Relaxed point defects in Ni11Ge3Si3 (Pmn21)

Each is one defect in a periodic cell, named by the atoms that it adds and removes. Nearby atoms may have rearranged, and its site needn't be the most stable one. Unless it was free, the lattice is the bulk crystal's, which may come from another functional.

One Ni vacancy (Ge12Ni43Si12), relaxed in r2SCAN:
67
Lattice="0 5.0137 -6.9477 11.1719 0 0 -22.3438 0 -13.8954" pbc="T T T"
Si -20.502 4.916 -19.662
Si -13.02 4.836 -19.603
Si -16.747 4.977 -19.619
Ni -18.63 3.65 -18.897
Ni -14.897 3.636 -18.905
Ni -16.763 4.695 -17.365
Ni -9.292 4.745 -17.379
Ni -13.048 4.665 -17.318
Ni -18.614 2.905 -16.42
Ni -14.909 2.897 -16.44
Ni -20.469 1.389 -15.374
Ni -13.035 1.37 -15.416
Ni -16.765 1.461 -15.378
Ni -12.998 3.895 -14.899
Ni -9.301 3.951 -14.926
Ni -5.633 3.996 -14.872
Ge -11.065 2.622 -14.199
Ge -15.023 2.664 -14.083
Ge -7.476 2.595 -14.021
Ni -18.604 0.288 -13.872
Ni -11.197 0.289 -13.922
Ni -14.884 0.348 -13.845
Ni -13.02 2.133 -12.979
Si -1.837 4.822 -12.662
Si -9.327 4.859 -12.661
Si -5.588 4.997 -12.679
Ni -7.438 3.664 -11.966
Ni -11.165 3.569 -11.92
Ni -3.73 3.646 -11.949
Ni -11.185 1.012 -11.467
Ni -7.45 1.121 -11.506
Ni -14.876 1.09 -11.415
Ge -5.581 2.375 -10.882
Ge -9.393 2.339 -10.773
Ge -1.729 2.376 -10.607
Ni 1.877 4.647 -10.388
Ni -5.584 4.714 -10.429
Ni -1.878 4.694 -10.372
Ni -7.452 2.867 -9.532
Ni -3.733 2.888 -9.497
Si -11.163 0.03 -9.217
Si -7.436 0.205 -9.196
Si -3.748 0.18 -9.182
Ni -9.327 1.403 -8.515
Ni -1.85 1.359 -8.484
Ni -5.591 1.45 -8.434
Ni -1.9 3.911 -7.953
Ni 1.876 3.928 -7.966
Ni 5.612 4.005 -7.971
Ge 0.001 2.657 -7.415
Ge 3.84 2.671 -7.152
Ge -3.843 2.631 -7.129
Ni 0.008 0.32 -6.952
Ni -3.707 0.315 -6.907
Ni -7.47 0.359 -6.9
Ni -1.837 2.11 -6.022
Ni 1.851 2.135 -6.022
Ni 0.01 3.566 -4.97
Ni 0.018 1.007 -4.461
Ni -3.711 1.102 -4.483
Ni 3.695 1.105 -4.461
Ge 5.576 2.367 -3.915
Ge 1.736 2.4 -3.634
Ge 9.444 2.361 -3.647
Si 0.008 0.03 -2.262
Si 3.738 0.167 -2.248
Si 7.426 0.191 -2.235
